Relaxed structures from a DFT study of Mo substituting for Si at the metastable form of the coincidence interface of tetragonal MoSi2(110) with O-terminated α-quartz SiO2(0001)

They can include metastable forms and reference structures, such as a clean host or a free molecule. Learned potentials proposed many of the starting structures, and made any amorphous part.

A periodic cell (Mo48O84Si128), relaxed in r2SCAN with the first 48 atoms held:
260
Lattice="13.5521 0 0 6.7438 11.755 0 -0.3492 -0.0214 22.9423" pbc="T T T"
Si 16.511 5.204 0.283
Si 14.201 8.97 0.311
Si 11.928 5.315 0.405
Si 16.348 10.415 0.366
Si 7.39 2.471 0.475
Si 7.372 5.053 0.524
Si 7.349 10.39 0.49
Si 11.913 10.464 0.505
Si 9.685 6.475 0.552
Si 2.932 2.704 0.697
Mo 14.153 3.912 0.733
Mo 16.514 7.814 0.707
Mo 9.684 11.626 0.666
Mo 9.665 3.846 0.772
Si 14.214 6.468 0.814
Mo 7.365 7.794 0.77
Mo 11.899 7.837 0.845
Mo 18.674 11.575 0.752
Mo 14.141 11.664 0.805
Si 5.2 1.276 0.875
Si 9.543 1.252 0.949
Mo 5.162 3.832 0.851
Si 5.188 6.374 0.884
Si 9.77 9.127 0.893
Si 18.676 9.068 0.992
Si 13.552 1.611 1.136
Si 11.629 4.915 20.429
Si 16.412 6.561 20.674
Si 6.897 3.696 20.789
Si 12.889 10.057 20.752
Si 10.749 0.169 20.889
Si 2.037 1.526 20.91
O 11.441 3.391 20.943
Si 7.869 8.209 20.998
O 2.691 5.187 21.535
O 13.506 8.804 21.571
O 2.252 0.127 21.681
O 7.321 2.45 21.734
O 11.479 5.898 21.707
O 16.265 7.817 21.652
O 6.627 4.956 21.784
O 17.121 10.687 21.896
O 12.354 11.065 21.929
O 11.217 1.247 22.045
O 7.086 9.258 22.014
O 1.825 2.641 22.101
O 8.364 7.029 22.054
Si 11.406 2.902 22.54
Mo 1.789 1.886 2.917
Si 8.567 3.203 2.944
Si 10.798 4.501 2.887
Si 15.299 4.529 2.927
Si 15.343 7.148 2.947
Si 13.053 8.456 2.946
Si 8.542 11.039 2.922
Si 13.063 11.023 2.938
Si 17.538 11.037 2.924
Si 4.02 0.564 2.975
Si 8.526 0.556 3.044
Mo 6.281 1.89 3.043
Mo 10.821 1.875 3.028
Si 4.038 3.229 2.995
Si 13.037 3.304 2.964
Si 6.294 4.481 2.957
Mo 4.026 5.833 3.04
Mo 8.549 5.826 2.967
Mo 13.065 5.841 2.991
Si 6.303 7.118 3.004
Si 10.813 7.132 2.971
Si 8.505 8.413 2.964
Si 17.524 8.423 3.047
Mo 6.286 9.732 3.044
Mo 10.779 9.748 3.049
Mo 15.317 9.733 3.044
Si 13.059 0.476 3.104
Si 5.175 1.252 5.219
Si 2.88 2.553 5.225
Mo 9.685 3.862 5.244
Mo 14.189 3.853 5.229
Si 7.435 5.173 5.216
Si 11.933 5.176 5.239
Si 5.139 6.469 5.233
Si 9.654 6.462 5.207
Si 14.166 6.475 5.219
Mo 11.926 7.778 5.245
Si 9.667 9.091 5.23
Si 14.19 9.102 5.23
Mo 9.638 11.718 5.24
Si 0.656 1.266 5.252
Si 9.705 1.263 5.266
Si 7.424 2.556 5.261
Si 11.924 2.561 5.278
Mo 5.155 3.862 5.251
Si 16.44 5.174 5.251
Mo 7.408 7.776 5.256
Mo 16.434 7.786 5.278
Si 5.153 9.092 5.253
Si 7.403 10.377 5.268
Si 11.918 10.387 5.257
Si 16.416 10.39 5.25
Mo 14.178 11.701 5.282
Mo 18.686 11.702 5.279
Si 4.013 0.595 7.467
Si 13.045 0.607 7.526
Mo 1.756 1.916 7.494
Mo 6.282 1.905 7.5
Si 4.033 3.23 7.487
Si 8.569 3.223 7.531
Si 6.279 4.519 7.487
Si 15.317 4.516 7.547
Mo 4.022 5.841 7.484
Mo 8.548 5.828 7.493
Mo 13.064 5.819 7.509
Si 6.286 7.127 7.522
Si 10.809 7.132 7.47
Si 15.305 7.153 7.487
Si 8.526 8.423 7.516
Si 17.574 8.445 7.508
Si 13.077 8.453 7.514
Mo 6.27 9.725 7.492
Mo 10.776 9.741 7.487
Si 8.504 11.045 7.521
Si 13.031 11.053 7.511
Si 17.554 11.071 7.54
Si 8.569 0.644 7.574
Mo 10.781 1.922 7.553
Si 13.047 3.217 7.581
Si 10.815 4.509 7.56
Mo 15.269 9.745 7.573
Mo 5.143 3.872 9.63
Mo 11.9 0.037 9.687
Si 5.091 1.285 9.689
Si 14.117 1.283 9.736
Si 2.919 2.477 9.677
Si 7.385 2.613 9.744
Mo 9.686 3.904 9.727
Si 7.43 5.138 9.702
Si 9.722 6.465 9.707
Si 14.22 6.498 9.706
Mo 7.44 7.718 9.746
Mo 12.01 7.825 9.701
Mo 16.421 7.879 9.72
Si 16.389 10.599 9.731
Mo 9.566 11.676 9.693
Mo 14.328 3.878 9.817
Si 12.018 5.101 9.842
Si 2.97 5.256 9.762
Si 5.117 6.464 9.764
Si 9.695 9.057 9.757
Si 5.195 9.163 9.778
Si 7.31 10.351 9.792
Si 11.825 10.413 9.767
Mo 14.069 11.732 9.763
Mo 14.179 9.16 10.371
Mo 9.751 1.413 10.51
Mo 11.968 2.47 10.889
O 9.803 3.297 11.931
Si 15.532 3.908 11.922
Si 7.541 6.683 11.944
Si 16.658 8.704 11.937
Si 8.86 11.34 11.943
Si 6.691 0.582 11.97
Si 12.29 7.577 12.034
O 3.417 3.196 12.394
O 5.34 1.288 12.571
O 12.538 2.065 12.717
O 8.548 5.602 12.678
O 15.486 9.607 12.703
O 0.771 0.023 12.762
O 9.494 10.156 12.848
O 6.208 6.681 12.927
O 13.514 6.92 12.88
O 17.962 8.775 12.912
Si 9.261 4.219 13.203
O 15.208 4.846 13.207
O 11.217 8.055 13.153
O 7.563 0.21 13.301
Si 4.395 2.338 13.385
Si 13.316 0.98 13.62
Si 5.402 7.807 13.776
Si 10.324 9.215 13.841
Si 14.252 5.935 13.93
Si 15.091 10.673 13.899
O 8.118 3.423 14.078
O 5.422 3.316 14.158
O 10.504 4.669 14.169
O 12.251 0.065 14.443
O 3.409 1.497 14.359
O 6.531 8.743 14.456
O 11.349 10.189 14.622
O 16.42 11.182 14.626
O 14.299 1.726 14.682
O 13.101 5.16 14.738
O 9.231 8.436 14.73
O 15.256 6.843 14.818
O 4.422 7.062 14.816
O 14.038 9.925 14.857
Si 6.792 3.428 15.034
Si 11.607 4.96 15.335
Si 2.185 1.732 15.414
Si 17.75 11.614 15.448
Si 7.798 8.609 15.46
Si 12.615 10.086 15.627
Si 16.618 6.96 15.697
O 6.674 4.824 15.839
O 2.374 3.197 16.042
O 6.839 2.168 16.059
O 10.693 1.234 16.241
O 11.254 6.318 16.166
O 11.701 3.686 16.322
O 7.591 7.288 16.333
O 7.856 9.953 16.325
O 2.28 0.572 16.534
O 12.416 8.747 16.48
O 18.058 10.425 16.507
O 12.625 11.449 16.479
O 3.244 5.64 16.588
O 16.468 8.295 16.592
Si 7.19 5.867 16.96
Si 6.453 1.042 17.164
Si 11.169 2.444 17.206
Si 2.605 4.293 17.195
Si 11.843 7.422 17.206
Si 8.435 11.052 17.342
Si 17.269 9.39 17.482
O 8.531 5.232 17.591
O 14.721 4.658 17.836
O 7.824 0.64 17.936
O 6.01 6.171 18.024
O 13.125 6.811 17.971
O 5.289 1.59 18.149
O 9.893 2.976 18.053
O 12.361 1.899 18.167
O 3.661 3.707 18.247
O 10.637 7.929 18.173
O 9.626 10.408 18.23
O 7.175 11.515 18.23
O 16.169 10.233 18.334
O 4.825 8.604 18.372
Si 9.258 4.321 18.701
Si 14.072 5.794 18.795
Si 15.24 11.386 19.009
Si 13.145 0.827 19.099
Si 4.452 2.603 19.107
Si 5.458 7.276 19.082
Si 10.261 9.201 19.112
O 10.474 5.196 19.327
O 15.275 6.597 19.503
O 8.131 3.948 19.784
O 13.115 5.032 19.835
O 11.625 9.679 19.82
O 14.033 10.728 19.841
O 18.791 11.722 19.947
O 9.464 0.512 19.982
O 0.664 1.584 20.044
O 3.348 1.819 19.996
O 5.522 3.38 20.019
O 4.324 6.572 19.966
O 6.756 7.708 19.957
O 9.15 8.774 20.217

A periodic cell (Mo48O84Si128), relaxed in r2SCAN with the first 48 atoms held:
260
Lattice="13.5521 0 0 6.7438 11.755 0 -0.3492 -0.0214 22.9423" pbc="T T T"
Si 16.511 5.204 0.283
Si 14.201 8.97 0.311
Si 11.928 5.315 0.405
Si 16.348 10.415 0.366
Si 7.39 2.471 0.475
Si 7.372 5.053 0.524
Si 7.349 10.39 0.49
Si 11.913 10.464 0.505
Si 9.685 6.475 0.552
Si 2.932 2.704 0.697
Mo 14.153 3.912 0.733
Mo 16.514 7.814 0.707
Mo 9.684 11.626 0.666
Mo 9.665 3.846 0.772
Si 14.214 6.468 0.814
Mo 7.365 7.794 0.77
Mo 11.899 7.837 0.845
Mo 18.674 11.575 0.752
Mo 14.141 11.664 0.805
Si 5.2 1.276 0.875
Si 9.543 1.252 0.949
Mo 5.162 3.832 0.851
Si 5.188 6.374 0.884
Si 9.77 9.127 0.893
Si 18.676 9.068 0.992
Si 13.552 1.611 1.136
Si 11.629 4.915 20.429
Si 16.412 6.561 20.674
Si 6.897 3.696 20.789
Si 12.889 10.057 20.752
Si 10.749 0.169 20.889
Si 2.037 1.526 20.91
O 11.441 3.391 20.943
Si 7.869 8.209 20.998
O 2.691 5.187 21.535
O 13.506 8.804 21.571
O 2.252 0.127 21.681
O 7.321 2.45 21.734
O 11.479 5.898 21.707
O 16.265 7.817 21.652
O 6.627 4.956 21.784
O 17.121 10.687 21.896
O 12.354 11.065 21.929
O 11.217 1.247 22.045
O 7.086 9.258 22.014
O 1.825 2.641 22.101
O 8.364 7.029 22.054
Si 11.406 2.902 22.54
Mo 1.794 1.88 2.919
Si 8.571 3.204 2.94
Si 10.801 4.501 2.886
Si 15.304 4.526 2.925
Si 15.346 7.143 2.947
Si 13.055 8.451 2.944
Si 8.545 11.033 2.916
Si 13.063 11.017 2.929
Si 17.542 11.032 2.919
Si 4.023 0.56 2.971
Si 8.527 0.55 3.036
Mo 6.285 1.888 3.042
Mo 10.829 1.871 3.019
Si 4.043 3.226 2.995
Si 13.044 3.304 2.957
Si 6.298 4.48 2.957
Mo 4.031 5.829 3.045
Mo 8.552 5.825 2.974
Mo 13.068 5.839 2.994
Si 6.307 7.113 3.008
Si 10.816 7.129 2.974
Si 8.509 8.408 2.966
Si 17.526 8.416 3.044
Mo 6.29 9.725 3.045
Mo 15.32 9.726 3.044
Si 13.065 0.47 3.099
Mo 10.78 9.742 3.051
Si 5.184 1.248 5.211
Si 0.663 1.259 5.247
Si 9.712 1.262 5.23
Si 2.887 2.548 5.222
Si 11.935 2.559 5.249
Mo 14.197 3.848 5.228
Mo 9.687 3.863 5.245
Si 7.441 5.168 5.225
Si 11.937 5.168 5.24
Si 5.145 6.46 5.239
Si 9.658 6.454 5.216
Si 14.17 6.466 5.216
Si 5.154 9.08 5.241
Si 9.674 9.081 5.234
Si 14.194 9.091 5.225
Si 16.421 10.38 5.239
Mo 9.646 11.709 5.24
Si 7.433 2.556 5.25
Mo 5.165 3.858 5.257
Si 2.894 5.166 5.253
Mo 7.414 7.768 5.274
Mo 11.93 7.769 5.256
Mo 16.437 7.775 5.282
Si 7.406 10.369 5.267
Si 11.925 10.377 5.252
Mo 14.179 11.694 5.268
Mo 18.695 11.692 5.274
Si 4.037 0.596 7.44
Si 8.562 0.618 7.479
Si 13.039 0.62 7.534
Mo 1.758 1.914 7.493
Mo 6.309 1.902 7.501
Mo 10.796 1.923 7.491
Si 4.044 3.222 7.483
Si 8.579 3.221 7.538
Si 6.29 4.508 7.508
Si 15.322 4.501 7.546
Mo 4.025 5.828 7.496
Mo 8.554 5.811 7.539
Mo 13.067 5.803 7.519
Si 6.295 7.115 7.54
Si 10.819 7.115 7.48
Si 15.31 7.136 7.485
Si 8.547 8.418 7.544
Si 13.084 8.438 7.529
Si 17.575 8.429 7.519
Mo 6.266 9.714 7.488
Mo 10.795 9.719 7.49
Si 8.529 11.043 7.499
Si 13.048 11.045 7.514
Si 17.567 11.064 7.519
Si 13.055 3.205 7.562
Si 10.815 4.49 7.579
Mo 15.285 9.736 7.56
Mo 5.149 3.859 9.632
Mo 11.915 0.022 9.693
Si 5.109 1.273 9.67
Si 2.943 2.471 9.671
Si 9.717 6.463 9.744
Si 14.23 6.479 9.71
Mo 12.022 7.795 9.741
Mo 16.412 7.845 9.73
Si 7.166 10.339 9.659
Si 11.881 10.397 9.737
Si 16.399 10.489 9.711
Mo 9.622 11.666 9.651
Mo 14.111 11.717 9.735
Si 0.619 1.269 9.778
Si 9.757 1.312 9.757
Si 7.364 2.586 9.774
Mo 14.302 3.832 9.828
Mo 9.717 3.879 9.827
Si 7.45 5.118 9.769
Si 12.049 5.073 9.811
Si 2.965 5.215 9.78
Si 5.115 6.438 9.766
Mo 7.459 7.747 9.783
Si 9.767 9.025 9.808
Si 5.126 9.08 9.826
Mo 14.201 9.154 10.439
Mo 11.924 2.474 10.833
Mo 8.445 10.69 11.567
Si 15.513 3.811 11.949
Si 6.665 0.501 11.951
O 9.904 3.693 11.974
Si 7.498 6.703 11.964
Si 16.647 8.636 11.973
Si 12.356 7.458 12.077
O 3.41 3.099 12.361
O 5.294 1.184 12.533
O 12.411 1.994 12.653
O 15.466 9.575 12.693
O 9.65 9.696 12.659
O 0.671 -0.013 12.778
O 8.562 5.836 12.84
O 13.655 6.766 12.773
O 6.117 6.663 12.871
O 17.936 8.768 12.964
O 7.536 0.164 13.286
Si 9.295 4.418 13.272
O 15.215 4.686 13.284
O 11.4 7.799 13.345
Si 4.399 2.268 13.37
Si 13.264 0.987 13.605
Si 5.421 7.808 13.788
Si 10.438 9.018 13.847
Si 14.314 5.862 13.941
Si 15.092 10.654 13.897
O 5.465 3.255 14.08
O 8.137 3.544 14.07
O 10.496 4.788 14.308
O 3.427 1.5 14.403
O 6.642 8.706 14.364
O 12.238 0.114 14.513
O 11.419 10.118 14.531
O 14.29 1.799 14.583
O 16.422 11.19 14.598
O 13.131 5.213 14.807
O 15.348 6.811 14.752
O 4.502 7.099 14.902
O 9.336 8.406 14.854
O 14.08 9.905 14.897
Si 6.803 3.434 15.001
Si 2.146 1.734 15.381
Si 11.642 4.999 15.421
Si 7.847 8.567 15.456
Si 17.717 11.625 15.474
Si 12.627 10.09 15.608
Si 16.657 6.944 15.709
O 6.602 4.795 15.852
O 6.879 2.166 16.02
O 2.326 3.171 16.074
O 10.645 1.231 16.284
O 11.735 3.677 16.35
O 11.295 6.327 16.283
O 7.556 7.244 16.296
O 7.819 9.893 16.352
O 12.601 11.483 16.413
O 2.18 0.543 16.472
O 12.403 8.797 16.526
O 18.02 10.409 16.503
O 3.262 5.604 16.571
O 16.445 8.262 16.618
Si 7.157 5.839 16.953
Si 6.448 1.056 17.126
Si 11.164 2.445 17.224
Si 2.579 4.287 17.199
Si 11.854 7.476 17.272
Si 8.395 11.032 17.326
Si 17.248 9.373 17.489
O 8.506 5.214 17.582
O 14.696 4.71 17.808
O 7.798 0.626 17.926
O 5.998 6.166 18.031
O 5.279 1.623 18.101
O 9.893 2.987 18.068
O 13.14 6.904 18.056
O 12.352 1.886 18.181
O 10.619 7.959 18.208
O 9.609 10.437 18.224
O 7.148 11.492 18.232
O 3.614 3.711 18.279
O 16.15 10.223 18.336
O 4.813 8.602 18.379
Si 9.252 4.332 18.703
Si 14.067 5.821 18.807
Si 15.231 11.388 19.003
Si 13.142 0.814 19.104
Si 4.445 2.605 19.099
Si 5.457 7.276 19.086
Si 10.243 9.243 19.124
O 10.469 5.207 19.332
O 15.287 6.599 19.506
O 8.135 3.959 19.795
O 13.114 5.031 19.831
O 11.615 9.714 19.822
O 14.035 10.733 19.851
O 9.469 0.51 19.971
O 0.67 1.577 20.036
O 3.359 1.807 20.002
O 5.528 3.374 20.008
O 4.331 6.574 19.982
O 6.762 7.708 19.952
O 18.796 11.711 19.962
O 9.141 8.812 20.234

A periodic cell (Mo47O84Si129), relaxed in r2SCAN with the first 48 atoms held:
260
Lattice="13.5521 0 0 6.7438 11.755 0 -0.3492 -0.0214 22.9423" pbc="T T T"
Si 16.511 5.204 0.283
Si 14.201 8.97 0.311
Si 11.928 5.315 0.405
Si 16.348 10.415 0.366
Si 7.39 2.471 0.475
Si 7.372 5.053 0.524
Si 7.349 10.39 0.49
Si 11.913 10.464 0.505
Si 9.685 6.475 0.552
Si 2.932 2.704 0.697
Mo 14.153 3.912 0.733
Mo 16.514 7.814 0.707
Mo 9.684 11.626 0.666
Mo 9.665 3.846 0.772
Si 14.214 6.468 0.814
Mo 7.365 7.794 0.77
Mo 11.899 7.837 0.845
Mo 18.674 11.575 0.752
Mo 14.141 11.664 0.805
Si 5.2 1.276 0.875
Si 9.543 1.252 0.949
Mo 5.162 3.832 0.851
Si 5.188 6.374 0.884
Si 9.77 9.127 0.893
Si 18.676 9.068 0.992
Si 13.552 1.611 1.136
Si 11.629 4.915 20.429
Si 16.412 6.561 20.674
Si 6.897 3.696 20.789
Si 12.889 10.057 20.752
Si 10.749 0.169 20.889
Si 2.037 1.526 20.91
O 11.441 3.391 20.943
Si 7.869 8.209 20.998
O 2.691 5.187 21.535
O 13.506 8.804 21.571
O 2.252 0.127 21.681
O 7.321 2.45 21.734
O 11.479 5.898 21.707
O 16.265 7.817 21.652
O 6.627 4.956 21.784
O 17.121 10.687 21.896
O 12.354 11.065 21.929
O 11.217 1.247 22.045
O 7.086 9.258 22.014
O 1.825 2.641 22.101
O 8.364 7.029 22.054
Si 11.406 2.902 22.54
Mo 1.793 1.879 2.917
Si 8.569 3.2 2.941
Si 10.799 4.497 2.887
Si 15.302 4.524 2.926
Si 15.345 7.141 2.947
Si 13.054 8.449 2.944
Si 8.544 11.031 2.918
Si 13.062 11.015 2.93
Si 17.541 11.029 2.917
Si 8.526 0.547 3.038
Si 4.022 0.557 2.973
Mo 6.282 1.885 3.044
Mo 10.827 1.867 3.02
Si 4.042 3.223 2.995
Si 13.042 3.302 2.957
Si 6.296 4.476 2.958
Mo 4.028 5.826 3.044
Mo 8.549 5.821 2.971
Mo 13.067 5.836 2.993
Si 6.305 7.11 3.005
Si 10.815 7.126 2.971
Si 8.507 8.405 2.963
Si 17.525 8.415 3.047
Mo 6.288 9.723 3.045
Mo 15.318 9.724 3.045
Si 13.063 0.467 3.097
Mo 10.78 9.74 3.05
Si 5.181 1.242 5.218
Si 0.662 1.255 5.243
Si 9.71 1.256 5.235
Si 2.884 2.542 5.222
Si 11.932 2.554 5.248
Mo 14.195 3.844 5.228
Mo 9.686 3.854 5.244
Si 7.437 5.16 5.222
Si 11.935 5.164 5.238
Si 9.655 6.446 5.21
Si 5.141 6.455 5.236
Si 14.168 6.463 5.214
Si 9.671 9.077 5.227
Si 14.193 9.088 5.225
Si 16.421 10.376 5.24
Mo 9.642 11.704 5.241
Si 7.428 2.548 5.256
Mo 5.159 3.851 5.26
Si 2.892 5.162 5.253
Mo 7.411 7.761 5.263
Mo 11.928 7.766 5.253
Mo 16.436 7.772 5.283
Si 5.156 9.076 5.251
Si 7.406 10.363 5.264
Si 11.921 10.374 5.256
Mo 14.176 11.689 5.273
Mo 18.692 11.687 5.273
Si 4.022 0.578 7.458
Si 8.561 0.611 7.491
Si 13.041 0.592 7.515
Mo 1.76 1.9 7.492
Mo 6.303 1.894 7.509
Mo 10.802 1.914 7.498
Si 4.04 3.213 7.489
Si 8.578 3.211 7.544
Si 6.285 4.5 7.51
Si 15.317 4.497 7.542
Mo 4.019 5.821 7.5
Mo 8.552 5.798 7.518
Mo 13.063 5.8 7.514
Si 6.289 7.108 7.523
Si 10.809 7.113 7.469
Si 15.308 7.134 7.49
Si 8.532 8.407 7.513
Si 13.079 8.438 7.52
Si 17.574 8.424 7.519
Mo 6.271 9.705 7.492
Mo 10.782 9.721 7.489
Si 8.512 11.027 7.511
Si 13.037 11.039 7.522
Si 17.572 11.054 7.522
Si 13.053 3.196 7.56
Si 10.811 4.481 7.572
Mo 15.28 9.733 7.565
Mo 5.139 3.852 9.637
Si 0.592 1.258 9.714
Si 5.094 1.264 9.673
Si 2.919 2.464 9.682
Si 9.7 6.455 9.719
Si 14.215 6.488 9.707
Mo 7.44 7.718 9.733
Mo 12 7.795 9.714
Mo 16.412 7.848 9.734
Si 16.397 10.486 9.713
Mo 9.575 11.663 9.683
Mo 14.096 11.713 9.739
Mo 18.692 11.736 9.681
Si 9.78 1.298 9.772
Si 7.36 2.586 9.782
Mo 14.289 3.83 9.822
Mo 9.719 3.869 9.827
Si 7.454 5.118 9.763
Si 12.036 5.08 9.803
Si 2.967 5.226 9.782
Si 5.121 6.446 9.768
Si 9.699 9.043 9.764
Si 5.195 9.126 9.791
Si 7.337 10.324 9.761
Si 11.837 10.392 9.758
Mo 14.178 9.15 10.415
Mo 11.967 2.459 10.808
Si 6.673 0.55 11.944
Si 15.506 3.884 11.93
Si 8.861 11.322 11.926
O 9.874 3.718 11.97
Si 7.504 6.781 11.962
Si 16.634 8.68 11.958
Si 12.278 7.587 12.054
O 3.391 3.168 12.391
O 5.306 1.244 12.533
O 12.436 1.945 12.626
O 15.453 9.614 12.686
O 7.495 11.735 12.727
O 8.541 5.865 12.829
O 9.512 10.165 12.848
O 6.12 6.739 12.872
O 13.501 6.907 12.88
O 17.925 8.832 12.944
O 15.189 4.834 13.209
O 11.223 8.073 13.184
O 7.556 0.227 13.276
Si 9.27 4.451 13.263
Si 4.394 2.315 13.365
Si 13.299 0.953 13.571
Si 5.386 7.861 13.781
Si 14.256 5.943 13.936
Si 10.349 9.252 13.862
Si 15.096 10.703 13.88
O 5.444 3.29 14.106
O 8.12 3.576 14.074
O 10.479 4.818 14.297
O 3.417 1.5 14.366
O 6.566 8.771 14.414
O 12.283 0.057 14.469
O 14.302 1.779 14.556
O 11.397 10.234 14.598
O 16.439 11.218 14.576
O 13.122 5.194 14.788
O 15.282 6.872 14.779
O 9.267 8.525 14.798
O 4.442 7.123 14.857
O 14.071 9.971 14.883
Si 6.795 3.444 15.01
Si 2.151 1.716 15.371
Si 11.631 5.011 15.407
Si 17.752 11.619 15.441
Si 7.796 8.594 15.461
Si 12.638 10.127 15.633
Si 16.621 6.961 15.698
O 6.581 4.779 15.891
O 6.881 2.155 16.003
O 2.32 3.137 16.094
O 10.712 1.236 16.246
O 7.584 7.209 16.218
O 11.724 3.7 16.346
O 11.299 6.352 16.257
O 2.188 0.487 16.417
O 7.772 9.852 16.447
O 3.237 5.593 16.516
O 12.423 8.795 16.492
O 18.023 10.404 16.48
O 12.623 11.48 16.494
O 16.445 8.258 16.645
Si 7.157 5.851 16.948
Si 6.455 1.086 17.148
Si 11.166 2.458 17.21
Si 2.566 4.292 17.187
Si 11.858 7.491 17.256
Si 8.387 11.032 17.342
Si 17.244 9.392 17.489
O 8.5 5.238 17.597
O 14.682 4.723 17.789
O 7.802 0.684 17.962
O 9.874 2.987 18.034
O 5.993 6.224 18.004
O 5.271 1.67 18.092
O 13.13 6.915 18.058
O 12.34 1.925 18.198
O 10.618 7.987 18.179
O 9.606 10.463 18.248
O 7.151 11.552 18.223
O 3.6 3.747 18.286
O 16.145 10.261 18.314
O 4.805 8.642 18.402
Si 9.248 4.33 18.696
Si 14.061 5.828 18.802
Si 15.226 11.41 19.01
Si 13.132 0.847 19.112
Si 4.433 2.635 19.101
Si 5.449 7.305 19.087
Si 10.242 9.251 19.123
O 10.469 5.196 19.327
O 15.286 6.596 19.504
O 8.131 3.947 19.787
O 13.112 5.034 19.825
O 11.616 9.709 19.824
O 14.031 10.734 19.844
O 9.464 0.519 19.985
O 3.349 1.818 19.99
O 5.518 3.39 20.016
O 4.327 6.581 19.972
O 6.758 7.716 19.955
O 18.791 11.722 19.952
O 0.659 1.594 20.054
O 9.142 8.803 20.228
